Relaxed point defects in MgGeB2O6 (R-3)

Each is one defect in a periodic cell, named by the atoms that it adds and removes. Nearby atoms may have rearranged, and its site needn't be the most stable one. Unless it was free, the lattice is the bulk crystal's, which may come from another functional.

One O vacancy (B26Ge13Mg13O77), relaxed in r2SCAN:
129
Lattice="-9.1467 -2.6404 4.8015 -2.2867 -9.2415 -4.8015 6.86 -6.601 4.8015" pbc="T T T"
Mg -2.276 -9.193 -4.761
O -1.519 -10.726 -3.504
O -3.978 -9.167 -3.509
O -1.426 -7.785 -3.45
Ge -4.572 -10.551 -2.373
Ge -0.004 -10.54 -2.391
Ge -2.47 -6.468 -2.316
O 1.374 -13.286 -1.306
B 0.003 -13.199 -1.322
O -5.185 -11.975 -1.272
O -0.608 -11.967 -1.28
O -7.628 -10.388 -1.28
O -3.047 -10.388 -1.273
O 1.525 -10.377 -1.281
O -5.496 -9.339 -1.265
O -0.923 -9.321 -1.259
B -6.866 -9.245 -1.307
B -2.297 -9.225 -1.298
B -0.039 -5.271 -1.291
O -0.645 -4.027 -1.271
O -2.935 -8.015 -1.239
O -0.825 -6.387 -1.222
Mg -6.885 -11.87 0.021
Mg -2.285 -11.878 0.004
Mg 2.287 -11.883 -0.031
Mg -4.579 -7.95 0.017
Mg -0.013 -7.911 0
Mg -2.238 -3.861 0.094
O 3.005 -13.408 1.142
O -3.648 -6.492 1.237
B -2.288 -14.525 1.32
O 0.88 -14.468 1.276
B 2.258 -14.54 1.264
O -3.66 -14.437 1.285
O -6.1 -13.367 1.286
O -1.529 -13.377 1.289
O -8.576 -11.762 1.309
O -3.964 -11.791 1.292
O 0.621 -11.807 1.295
B -4.581 -10.561 1.332
B 0.011 -10.573 1.327
O -5.954 -10.469 1.299
O -1.362 -10.478 1.289
O 3.231 -10.466 1.253
O -8.41 -9.398 1.319
O -3.812 -9.419 1.304
O 0.782 -9.434 1.313
O -6.256 -7.835 1.296
O -1.667 -7.83 1.305
O 2.912 -7.835 1.288
B -6.862 -6.601 1.324
B -2.277 -6.598 1.314
B 2.294 -6.605 1.321
O 0.92 -6.524 1.302
O -6.087 -5.462 1.277
O -1.521 -5.446 1.298
O -3.949 -3.87 1.29
O 0.616 -3.869 1.296
B 0.017 -2.631 1.34
O -1.357 -2.54 1.322
B -9.212 -10.526 1.367
Ge -4.57 -13.198 2.401
Ge 0.002 -13.225 2.39
Ge 2.335 -9.26 2.387
Ge -6.884 -9.234 2.414
Ge -2.277 -9.249 2.406
Ge -4.568 -5.28 2.397
Ge 0.01 -5.287 2.414
B 2.437 -12.026 3.317
O -3.198 -15.929 3.52
B -4.571 -15.839 3.478
O -5.182 -14.606 3.504
O -0.61 -14.609 3.528
O 1.594 -13.09 3.475
O -3.034 -13.028 3.517
O -5.484 -11.96 3.516
O -0.885 -11.977 3.518
B -6.858 -11.873 3.491
B -2.265 -11.888 3.489
O 1.908 -10.77 3.477
O -2.877 -10.655 3.52
O -7.474 -10.642 3.535
O -5.341 -9.06 3.521
O -0.74 -9.094 3.521
O 3.85 -9.069 3.52
O 1.398 -8.064 3.53
O -7.805 -8 3.532
O -3.196 -8.008 3.508
B 0.023 -7.95 3.488
B -4.571 -7.922 3.479
B 4.598 -7.908 3.487
O -5.18 -6.688 3.501
O -0.582 -6.713 3.523
O 3.968 -6.687 3.511
O -7.616 -5.108 3.52
O -3.044 -5.115 3.512
O 1.53 -5.108 3.52
O -0.912 -4.058 3.529
B -6.858 -3.959 3.488
O -5.483 -4.046 3.513
B -2.286 -3.965 3.496
O -7.468 -2.727 3.522
Mg -2.294 -14.532 4.822
Mg 0.048 -10.592 4.801
Mg -4.562 -10.549 4.794
Mg -6.86 -6.599 4.804
Mg -2.28 -6.605 4.802
Mg 2.282 -6.618 4.799
O -3.952 -14.404 6.076
B -4.541 -13.176 6.081
O -1.372 -13.107 6.098
O -3.794 -12.021 6.076
O -1.655 -10.469 6.09
O -3.648 -9.152 6.077
B -2.273 -9.241 6.115
O 0.921 -9.162 6.087
B 2.293 -9.24 6.13
O -6.095 -8.098 6.082
O -1.514 -8.094 6.08
O 3.056 -8.1 6.097
O -3.967 -6.506 6.071
O 0.612 -6.516 6.092
B -4.576 -5.271 6.114
O -5.949 -5.177 6.086
Ge -2.281 -11.867 7.207
Ge -4.565 -7.917 7.191
Ge -0.003 -7.923 7.207
O -3.179 -10.626 8.329
O -3.039 -7.747 8.288
